Relaxed point defects in Y2Te3 (Ia-3)

Each is one defect in a periodic cell, named by the atoms that it adds and removes. Nearby atoms may have rearranged, and its site needn't be the most stable one. Unless it was free, the lattice is the bulk crystal's, which may come from another functional.

Te in place of one Y atom (Te49Y31, charge -2, atomic moments summing to 0.6 μB), relaxed in r2SCAN+rVV10:
80
Lattice="0 0 -14.1773 0 14.1773 0 14.1773 0 0" pbc="T T T"
Y 10.683 7.826 -14.156
Y 10.676 0.78 -14.135
Y 3.412 6.21 -14.109
Y 7.108 3.608 -13.399
Y 0.045 10.655 -13.349
Te 4.877 1.601 -12.838
Te 0.523 5.657 -12.816
Te 9.52 5.431 -12.667
Te 11.878 12.548 -12.653
Te 2.499 3.623 -12.603
Te 2.384 8.776 -12.576
Te 12.745 2.328 -12.473
Te 8.598 9.4 -12.528
Te 5.724 11.869 -12.506
Te 5.52 5.732 -11.975
Te 8.748 1.49 -11.821
Te 12.512 8.637 -11.782
Te 1.713 12.749 -11.828
Y 6.301 0.116 -10.569
Y 10.656 3.529 -10.579
Y 7.849 7.049 -10.649
Y 3.652 10.696 -10.614
Y 10.601 10.673 -10.597
Y 13.451 0.021 -10.537
Y 0.713 7.319 -10.313
Te 12.484 5.65 -9.363
Te 5.466 8.554 -9.402
Te 8.705 12.72 -9.387
Te 1.627 1.399 -9.328
Te 5.562 2.391 -8.769
Te 8.564 4.735 -8.712
Te 12.684 11.816 -8.674
Te 2.309 5.472 -8.614
Te 9.437 8.71 -8.554
Te 1.594 9.661 -8.615
Te 11.833 1.639 -8.496
Te 4.817 12.539 -8.511
Y 0.066 3.575 -7.894
Y 7.104 10.596 -7.826
Y 3.593 0.79 -7.126
Y 3.516 7.792 -7.107
Y 10.613 13.382 -7.064
Y 10.592 6.291 -7.028
Y 7.06 3.429 -6.371
Y 14.173 10.655 -6.229
Te 4.792 5.4 -5.658
Te 9.45 1.598 -5.571
Te 11.832 8.711 -5.58
Te 2.38 12.505 -5.595
Te 1.464 2.289 -5.461
Te 12.703 4.711 -5.448
Te 5.613 9.364 -5.431
Te 8.57 11.792 -5.4
Te 5.485 1.388 -4.733
Te 8.703 5.519 -4.716
Te 1.62 8.527 -4.739
Te 12.491 12.694 -4.698
Y 3.592 3.49 -3.616
Y 0.775 14.116 -3.574
Y 10.68 3.51 -3.506
Y 6.295 7.014 -3.521
Y 13.398 7.021 -3.523
Y 3.548 10.56 -3.526
Y 10.634 10.59 -3.48
Y 7.898 14.146 -3.493
Te 1.671 5.515 -2.45
Te 5.494 12.602 -2.36
Te 12.613 1.462 -2.27
Te 8.743 8.487 -2.316
Te 5.574 4.69 -1.656
Te 2.461 1.488 -1.636
Te 8.593 2.319 -1.617
Te 12.751 9.396 -1.603
Te 1.498 11.798 -1.62
Te 11.885 5.385 -1.452
Te 4.728 8.655 -1.431
Te 9.443 12.499 -1.401
Y 7.084 10.55 -0.752
Y 0.237 3.448 -0.68
Y 3.638 13.359 -0.008

Te in place of one Y atom (Te49Y31, charge -4, atomic moments summing to 0.6 μB), relaxed in r2SCAN+rVV10:
80
Lattice="0 0 -14.1773 0 14.1773 0 14.1773 0 0" pbc="T T T"
Y 10.637 0.843 -14.101
Y 3.5 6.287 -14.071
Y 10.622 7.884 -14.109
Y 14.163 10.694 -13.352
Y 6.914 3.501 -13.315
Te 9.42 5.455 -12.676
Te 2.296 8.769 -12.677
Te 11.833 12.592 -12.605
Te 12.691 2.374 -12.453
Te 1.389 4.827 -12.487
Te 8.558 9.45 -12.5
Te 5.611 11.811 -12.481
Te 4.372 1.76 -12.24
Te 1.629 12.767 -11.851
Te 8.708 1.494 -11.759
Te 5.397 5.682 -11.833
Te 12.528 8.604 -11.781
Y 7.775 7.046 -10.669
Y 6.243 0.066 -10.571
Y 10.582 3.57 -10.583
Y 0.785 7.051 -10.578
Y 3.487 10.679 -10.629
Y 10.603 10.655 -10.585
Y 13.444 0.075 -10.509
Te 1.647 1.463 -9.357
Te 12.493 5.625 -9.402
Te 5.427 8.63 -9.421
Te 8.693 12.712 -9.374
Te 8.521 4.776 -8.679
Te 1.425 9.503 -8.714
Te 12.634 11.877 -8.653
Te 5.677 2.278 -8.621
Te 9.364 8.734 -8.552
Te 11.766 1.675 -8.476
Te 2.287 5.452 -8.516
Te 4.702 12.519 -8.517
Y 0.058 3.541 -7.887
Y 7.055 10.665 -7.782
Y 3.48 7.818 -7.174
Y 3.534 0.814 -7.093
Y 10.603 6.349 -7.078
Y 10.546 13.43 -7.014
Y 7.032 3.487 -6.264
Y 14.137 10.675 -6.28
Te 4.729 5.447 -5.589
Te 11.754 8.8 -5.567
Te 2.298 12.546 -5.572
Te 12.779 4.876 -5.477
Te 5.544 9.373 -5.454
Te 9.379 1.627 -5.443
Te 1.446 2.36 -5.396
Te 8.45 11.953 -5.335
Te 1.561 8.516 -4.828
Te 5.367 1.476 -4.658
Te 8.726 5.627 -4.734
Te 12.505 12.753 -4.692
Y 10.76 3.615 -3.597
Y 0.781 0.037 -3.474
Y 3.512 3.579 -3.489
Y 6.289 7.084 -3.525
Y 13.36 7.159 -3.505
Y 3.431 10.525 -3.544
Y 10.546 10.724 -3.505
Y 7.736 0.244 -3.157
Te 5.44 12.423 -2.553
Te 12.564 1.521 -2.273
Te 1.614 5.675 -2.346
Te 8.714 8.577 -2.303
Te 5.59 4.799 -1.631
Te 12.651 9.513 -1.6
Te 1.493 11.874 -1.587
Te 8.873 2.72 -1.52
Te 11.849 5.53 -1.456
Te 2.273 1.709 -1.404
Te 4.698 8.697 -1.441
Te 9.396 12.576 -1.351
Y 0.016 3.661 -0.679
Y 7.026 10.616 -0.743
Te 6.093 0.984 -0.544
Y 3.695 13.496 -0.013

Y in place of one Te atom (Te47Y33, charge +1), relaxed in r2SCAN+rVV10:
80
Lattice="0 0 -14.1773 0 14.1773 0 14.1773 0 0" pbc="T T T"
Y 3.504 6.345 -14.157
Y 10.618 7.912 -14.128
Y 3.478 13.5 -14.132
Y 7.054 3.538 -13.363
Y 14.158 10.655 -13.375
Te 5.129 11.296 -12.908
Te 9.363 5.495 -12.685
Te 11.801 12.559 -12.654
Te 2.263 8.725 -12.64
Te 12.707 2.373 -12.529
Te 1.554 4.674 -12.47
Te 8.513 9.599 -12.501
Te 5.037 1.426 -12.173
Te 8.815 1.453 -11.836
Te 5.398 5.615 -11.802
Te 12.504 8.59 -11.783
Te 1.585 12.769 -11.819
Y 6.925 13.223 -11.552
Y 7.773 7.148 -10.657
Y 13.368 0.05 -10.602
Y 10.637 3.583 -10.644
Y 0.747 7.053 -10.62
Y 10.661 10.659 -10.556
Y 3.593 3.537 -10.457
Y 3.436 10.726 -10.527
Te 1.616 1.512 -9.408
Te 12.475 5.639 -9.4
Te 5.391 8.672 -9.409
Te 8.845 12.855 -9.256
Y 6.937 1.408 -9.223
Te 5.066 12.939 -8.939
Te 8.334 4.553 -8.836
Te 1.388 9.416 -8.705
Te 12.729 11.884 -8.679
Te 9.335 8.72 -8.553
Te 11.804 1.688 -8.537
Te 2.32 5.481 -8.501
Y 14.154 3.576 -7.842
Y 7.052 10.723 -7.839
Y 3.578 0.912 -7.148
Y 10.514 6.262 -7.104
Y 3.5 7.936 -7.059
Y 10.765 13.449 -6.933
Y 6.924 3.615 -6.326
Y 14.162 10.638 -6.274
Te 9.291 1.674 -5.702
Te 2.382 12.6 -5.739
Te 4.644 5.522 -5.567
Te 11.782 8.714 -5.621
Te 12.634 4.758 -5.455
Te 1.48 2.397 -5.437
Te 5.61 9.488 -5.446
Te 8.602 11.847 -5.414
Te 5.409 1.487 -4.784
Te 8.664 5.604 -4.775
Te 1.615 8.608 -4.706
Te 12.594 12.681 -4.608
Y 10.583 3.547 -3.562
Y 3.516 10.725 -3.582
Y 0.866 0.049 -3.536
Y 7.832 0.019 -3.546
Y 3.536 3.578 -3.515
Y 6.282 7.101 -3.546
Y 13.361 7.094 -3.544
Y 10.628 10.611 -3.497
Te 12.585 1.537 -2.375
Te 1.61 5.656 -2.316
Te 8.745 8.49 -2.324
Te 5.412 12.787 -2.322
Te 8.558 2.333 -1.611
Te 5.608 4.766 -1.596
Te 4.644 8.71 -1.579
Te 12.709 9.428 -1.606
Te 1.475 11.893 -1.612
Te 11.772 5.471 -1.474
Te 2.375 1.734 -1.381
Te 9.365 12.546 -1.421
Y 7.038 10.567 -0.924
Y 14.16 3.621 -0.735
Y 10.714 0.794 -0.048

Y in place of one Te atom (Te47Y33, charge +3, atomic moments summing to 1.1 μB), loosely relaxed in r2SCAN+rVV10:
80
Lattice="0 0 -14.1773 0 14.1773 0 14.1773 0 0" pbc="T T T"
Y 3.487 13.413 -14.171
Y 7.086 3.581 -13.564
Y 14.169 10.623 -13.358
Te 9.364 5.431 -12.664
Te 5.395 11.487 -12.725
Te 11.805 12.519 -12.678
Te 1.28 4.924 -12.608
Te 2.351 8.736 -12.641
Te 8.57 9.471 -12.56
Te 12.703 2.324 -12.533
Te 4.825 1.564 -12.319
Te 12.52 8.509 -11.848
Te 1.617 12.736 -11.815
Te 8.688 1.52 -11.718
Te 5.386 5.519 -11.741
Y 6.53 13.546 -11.03
Y 3.121 3.629 -10.701
Y 7.809 7.209 -10.677
Y 10.737 3.569 -10.626
Y 0.736 7.169 -10.561
Y 10.685 10.573 -10.609
Y 13.366 14.146 -10.612
Y 3.44 10.648 -10.544
Y 6.541 3.101 -10.184
Te 12.495 5.646 -9.36
Te 5.402 8.59 -9.408
Te 8.831 12.667 -9.388
Te 1.617 1.443 -9.349
Te 8.504 4.745 -8.665
Te 12.724 11.819 -8.694
Te 4.87 12.736 -8.679
Te 9.402 8.679 -8.55
Te 1.445 9.44 -8.649
Te 11.807 1.639 -8.549
Te 2.282 5.454 -8.5
Y 14.119 3.541 -7.807
Y 7.092 10.631 -7.849
Y 3.4 0.717 -7.005
Y 10.669 6.339 -6.993
Y 3.529 7.879 -7.032
Y 10.7 13.386 -7.021
Y 7.157 3.599 -6.164
Y 14.157 10.625 -6.248
Te 9.443 1.64 -5.608
Te 4.774 5.439 -5.648
Te 11.83 8.733 -5.586
Te 2.365 12.509 -5.601
Te 1.407 2.318 -5.383
Te 12.726 4.757 -5.386
Te 5.608 9.468 -5.44
Te 8.589 11.81 -5.447
Te 5.451 1.44 -4.916
Te 8.777 5.619 -4.675
Te 1.639 8.569 -4.694
Te 12.57 12.709 -4.684
Y 3.548 3.521 -3.585
Y 6.31 7.121 -3.573
Y 7.857 14.134 -3.581
Y 10.671 3.51 -3.518
Y 13.395 7.101 -3.487
Y 3.558 10.623 -3.496
Y 10.653 10.637 -3.51
Y 0.826 14.152 -3.466
Te 1.649 5.589 -2.378
Te 8.757 8.528 -2.368
Te 12.555 1.423 -2.311
Te 5.434 12.751 -2.322
Te 8.565 2.282 -1.654
Te 5.579 4.77 -1.676
Te 12.706 9.432 -1.601
Te 1.483 11.811 -1.593
Te 4.753 8.698 -1.473
Te 9.426 12.545 -1.466
Te 2.417 1.684 -1.395
Te 11.812 5.427 -1.435
Y 7.12 10.599 -0.886
Y 14.155 3.539 -0.814
Y 10.66 0.756 -0.007
Y 3.492 6.329 -0.027
Y 10.622 7.851 -0.006

Y in place of one Te atom (Te47Y33, charge +5), relaxed in r2SCAN+rVV10:
80
Lattice="0 0 -14.1773 0 14.1773 0 14.1773 0 0" pbc="T T T"
Y 10.604 7.814 -14.158
Y 6.956 3.447 -13.915
Y 14.143 10.62 -13.315
Te 1.14 5.04 -12.664
Te 5.435 11.576 -12.679
Te 2.347 8.764 -12.627
Te 11.788 12.507 -12.635
Te 12.783 2.26 -12.532
Te 9.115 5.222 -12.497
Te 8.566 9.462 -12.548
Te 4.896 1.698 -12.182
Te 5.297 5.611 -11.86
Te 8.758 1.43 -11.842
Te 12.475 8.486 -11.824
Te 1.628 12.758 -11.819
Y 2.993 3.737 -10.874
Y 6.538 13.617 -10.934
Y 7.036 3.531 -10.701
Y 10.88 3.461 -10.591
Y 7.774 7.328 -10.618
Y 10.669 10.57 -10.571
Y 13.399 14.102 -10.571
Y 0.714 7.237 -10.531
Y 3.442 10.683 -10.543
Te 1.682 1.507 -9.399
Te 12.482 5.644 -9.354
Te 5.37 8.6 -9.392
Te 8.838 12.691 -9.356
Te 12.723 11.79 -8.671
Te 2.343 5.454 -8.566
Te 1.458 9.47 -8.627
Te 4.855 12.74 -8.643
Te 11.88 1.613 -8.487
Te 8.509 4.645 -8.509
Te 9.389 8.678 -8.496
Y 14.164 3.564 -7.81
Y 7.081 10.651 -7.838
Y 3.277 0.599 -6.978
Y 10.7 6.348 -6.952
Y 3.503 7.882 -7.006
Y 10.719 13.359 -6.986
Y 14.116 10.573 -6.219
Y 7.261 3.639 -5.918
Te 4.827 5.438 -5.708
Te 9.486 1.622 -5.585
Te 2.321 12.425 -5.568
Te 11.791 8.724 -5.518
Te 1.341 2.251 -5.388
Te 12.783 4.793 -5.385
Te 5.564 9.51 -5.449
Te 8.604 11.769 -5.444
Te 5.44 1.405 -5.039
Te 1.608 8.523 -4.672
Te 8.872 5.686 -4.56
Te 12.566 12.677 -4.649
Y 3.52 3.479 -3.697
Y 6.326 7.194 -3.626
Y 7.83 14.077 -3.635
Y 10.759 3.521 -3.538
Y 3.523 10.582 -3.463
Y 10.636 10.64 -3.46
Y 13.356 7.101 -3.424
Y 0.832 14.097 -3.441
Te 1.616 5.522 -2.449
Te 12.581 1.405 -2.34
Te 8.729 8.546 -2.298
Te 5.396 12.756 -2.346
Te 8.631 2.229 -1.751
Te 5.496 4.84 -1.795
Te 1.46 11.774 -1.559
Te 4.778 8.707 -1.453
Te 12.661 9.419 -1.536
Te 9.399 12.558 -1.455
Te 2.484 1.679 -1.41
Te 11.789 5.376 -1.336
Y 7.098 10.646 -0.858
Y -0.001 3.485 -0.836
Y 3.375 6.397 -0.129
Y 10.74 0.711 -0.037
Y 3.472 13.382 -0.014

Y in place of one Te atom (Te47Y33, charge -1), relaxed in r2SCAN+rVV10:
80
Lattice="0 0 -14.1773 0 14.1773 0 14.1773 0 0" pbc="T T T"
Y 10.616 7.868 -14.165
Y 10.571 0.795 -14.117
Y 3.583 6.286 -14.135
Y 3.556 13.476 -14.114
Y 7.068 3.565 -13.513
Y 0.003 10.642 -13.385
Te 1.285 4.912 -12.654
Te 9.405 5.445 -12.69
Te 2.34 8.73 -12.682
Te 11.798 12.52 -12.688
Te 12.719 2.322 -12.56
Te 5.465 11.631 -12.627
Te 8.552 9.43 -12.53
Te 4.805 1.643 -12.448
Te 12.541 8.555 -11.839
Te 1.611 12.719 -11.811
Te 8.66 1.524 -11.736
Te 5.393 5.46 -11.7
Y 3.135 3.584 -10.751
Y 6.367 13.797 -10.764
Y 10.686 3.522 -10.65
Y 0.757 7.119 -10.594
Y 7.811 7.051 -10.623
Y 3.47 10.618 -10.583
Y 10.641 10.585 -10.613
Y 13.352 14.168 -10.632
Y 6.53 3.076 -10.084
Te 1.606 1.414 -9.371
Te 12.516 5.613 -9.403
Te 5.418 8.565 -9.425
Te 8.795 12.68 -9.39
Te 8.571 4.716 -8.67
Te 1.43 9.419 -8.684
Te 12.721 11.828 -8.709
Te 11.814 1.634 -8.55
Te 9.413 8.681 -8.55
Te 4.767 12.549 -8.552
Te 2.306 5.443 -8.526
Y 7.101 10.605 -7.866
Y 14.151 3.537 -7.846
Y 3.676 0.897 -7.188
Y 3.542 7.878 -7.073
Y 10.649 6.316 -7.043
Y 10.676 13.382 -7.046
Y 0.048 10.69 -6.268
Y 7.12 3.52 -6.245
Te 4.784 5.46 -5.665
Te 9.471 1.627 -5.602
Te 11.88 8.749 -5.618
Te 2.398 12.641 -5.628
Te 1.522 2.342 -5.468
Te 12.742 4.747 -5.418
Te 5.604 9.463 -5.448
Te 8.582 11.814 -5.443
Te 5.472 1.447 -4.807
Te 8.757 5.61 -4.722
Te 1.666 8.61 -4.712
Te 12.572 12.722 -4.704
Y 3.571 3.574 -3.58
Y 6.311 7.104 -3.568
Y 0.821 0.049 -3.508
Y 10.661 3.528 -3.533
Y 13.424 7.096 -3.532
Y 10.663 10.632 -3.53
Y 3.559 10.705 -3.533
Y 7.89 14.164 -3.547
Te 1.669 5.623 -2.376
Te 8.748 8.556 -2.358
Te 12.527 1.433 -2.299
Te 5.467 12.757 -2.288
Te 8.567 2.318 -1.667
Te 5.621 4.779 -1.686
Te 12.719 9.429 -1.619
Te 1.501 11.892 -1.599
Te 11.826 5.464 -1.473
Te 4.735 8.731 -1.496
Te 9.444 12.528 -1.469
Te 2.407 1.706 -1.439
Y 14.163 3.558 -0.849
Y 7.1 10.603 -0.811

Y in place of one Te atom (Te47Y33, charge +2, atomic moments summing to 1.7 μB), loosely relaxed in r2SCAN+rVV10:
80
Lattice="0 0 -14.1773 0 14.1773 0 14.1773 0 0" pbc="T T T"
Y 10.624 0.769 -14.171
Y 10.615 7.855 -14.175
Y 3.519 13.429 -14.143
Y 7.069 3.54 -13.534
Y 14.171 10.627 -13.362
Te 9.372 5.432 -12.679
Te 2.347 8.731 -12.659
Te 11.803 12.518 -12.683
Te 1.262 4.94 -12.632
Te 5.466 11.613 -12.648
Te 12.713 2.314 -12.545
Te 8.558 9.451 -12.544
Te 4.773 1.623 -12.434
Te 8.708 1.502 -11.773
Te 12.515 8.525 -11.842
Te 1.62 12.722 -11.806
Te 5.391 5.493 -11.728
Y 3.11 3.616 -10.75
Y 6.45 13.762 -10.834
Y 10.713 3.542 -10.655
Y 7.812 7.157 -10.665
Y 0.732 7.168 -10.569
Y 3.47 10.635 -10.57
Y 10.662 10.585 -10.612
Y 13.368 14.142 -10.619
Y 6.512 3.014 -10.155
Te 1.623 1.434 -9.358
Te 12.497 5.622 -9.381
Te 5.411 8.57 -9.411
Te 8.811 12.666 -9.374
Te 8.514 4.71 -8.668
Te 1.451 9.441 -8.662
Te 12.719 11.814 -8.7
Te 11.811 1.634 -8.556
Te 9.411 8.668 -8.555
Te 4.808 12.624 -8.587
Te 2.287 5.45 -8.525
Y 14.13 3.534 -7.82
Y 7.097 10.61 -7.846
Y 3.456 0.725 -7.037
Y 10.673 6.325 -7.013
Y 3.531 7.876 -7.045
Y 10.69 13.38 -7.033
Y 14.169 10.634 -6.257
Y 7.169 3.59 -6.158
Te 4.786 5.443 -5.658
Te 9.458 1.634 -5.605
Te 11.836 8.73 -5.59
Te 2.359 12.534 -5.588
Te 1.438 2.316 -5.405
Te 12.733 4.75 -5.395
Te 5.598 9.464 -5.433
Te 8.589 11.803 -5.443
Te 5.46 1.442 -4.894
Te 8.785 5.633 -4.682
Te 1.644 8.575 -4.7
Te 12.566 12.706 -4.692
Y 3.557 3.529 -3.584
Y 6.31 7.12 -3.565
Y 7.866 14.133 -3.575
Y 10.669 3.511 -3.517
Y 13.402 7.1 -3.496
Y 3.552 10.637 -3.489
Y 10.653 10.634 -3.509
Y 0.814 14.166 -3.473
Te 1.659 5.596 -2.382
Te 8.74 8.55 -2.351
Te 12.539 1.421 -2.31
Te 5.439 12.753 -2.316
Te 8.557 2.289 -1.674
Te 5.594 4.771 -1.68
Te 12.71 9.429 -1.604
Te 1.485 11.834 -1.585
Te 4.753 8.707 -1.464
Te 9.43 12.539 -1.466
Te 2.405 1.684 -1.42
Te 11.815 5.436 -1.446
Y 14.155 3.536 -0.831
Y 7.103 10.622 -0.837
Y 3.518 6.312 -0.016

Y in place of one Te atom (Te47Y33, charge +4, atomic moments summing to 0.8 μB), loosely relaxed in r2SCAN+rVV10:
80
Lattice="0 0 -14.1773 0 14.1773 0 14.1773 0 0" pbc="T T T"
Y 10.583 7.786 -14.128
Y 6.978 3.447 -13.8
Y 14.139 10.619 -13.318
Te 1.148 5.041 -12.674
Te 5.433 11.569 -12.682
Te 2.345 8.766 -12.64
Te 11.792 12.515 -12.647
Te 12.76 2.276 -12.54
Te 9.147 5.261 -12.497
Te 8.554 9.453 -12.535
Te 4.846 1.651 -12.191
Te 8.796 1.387 -11.828
Te 5.255 5.647 -11.841
Te 12.481 8.493 -11.817
Te 1.622 12.751 -11.817
Y 6.55 13.623 -10.953
Y 3.009 3.743 -10.886
Y 6.969 3.476 -10.713
Y 10.836 3.48 -10.592
Y 7.777 7.283 -10.602
Y 10.666 10.579 -10.581
Y 13.392 14.123 -10.588
Y 0.725 7.234 -10.539
Y 3.444 10.675 -10.55
Te 1.678 1.513 -9.399
Te 12.51 5.634 -9.362
Te 5.375 8.607 -9.386
Te 8.833 12.682 -9.343
Te 12.727 11.804 -8.681
Te 4.859 12.741 -8.653
Te 2.343 5.451 -8.566
Te 1.457 9.47 -8.63
Te 11.876 1.617 -8.493
Te 8.526 4.672 -8.53
Te 9.394 8.688 -8.5
Y 14.163 3.56 -7.807
Y 7.082 10.647 -7.832
Y 3.278 0.601 -6.984
Y 10.7 6.341 -6.984
Y 3.509 7.885 -7.012
Y 10.719 13.361 -6.989
Y 14.11 10.574 -6.227
Y 7.279 3.658 -5.954
Te 4.833 5.444 -5.714
Te 9.49 1.622 -5.596
Te 2.317 12.427 -5.568
Te 11.793 8.72 -5.519
Te 1.357 2.261 -5.381
Te 12.774 4.788 -5.386
Te 5.571 9.499 -5.437
Te 8.603 11.774 -5.435
Te 5.45 1.416 -5.065
Te 1.607 8.53 -4.675
Te 8.88 5.7 -4.58
Te 12.567 12.674 -4.647
Y 3.548 3.493 -3.684
Y 6.325 7.168 -3.606
Y 7.834 14.102 -3.622
Y 10.741 3.514 -3.531
Y 3.527 10.586 -3.462
Y 10.636 10.634 -3.457
Y 13.357 7.093 -3.424
Y 0.83 14.109 -3.439
Te 1.621 5.524 -2.445
Te 12.578 1.404 -2.337
Te 8.734 8.539 -2.291
Te 5.4 12.758 -2.341
Te 8.614 2.248 -1.761
Te 5.523 4.82 -1.79
Te 1.461 11.781 -1.56
Te 4.776 8.71 -1.455
Te 12.65 9.401 -1.526
Te 9.394 12.553 -1.456
Te 2.482 1.68 -1.414
Te 11.791 5.373 -1.344
Y 7.101 10.637 -0.855
Y 14.172 3.485 -0.837
Y 3.423 6.371 -0.124
Y 10.693 0.734 -0.036
Y 3.475 13.392 -0.003
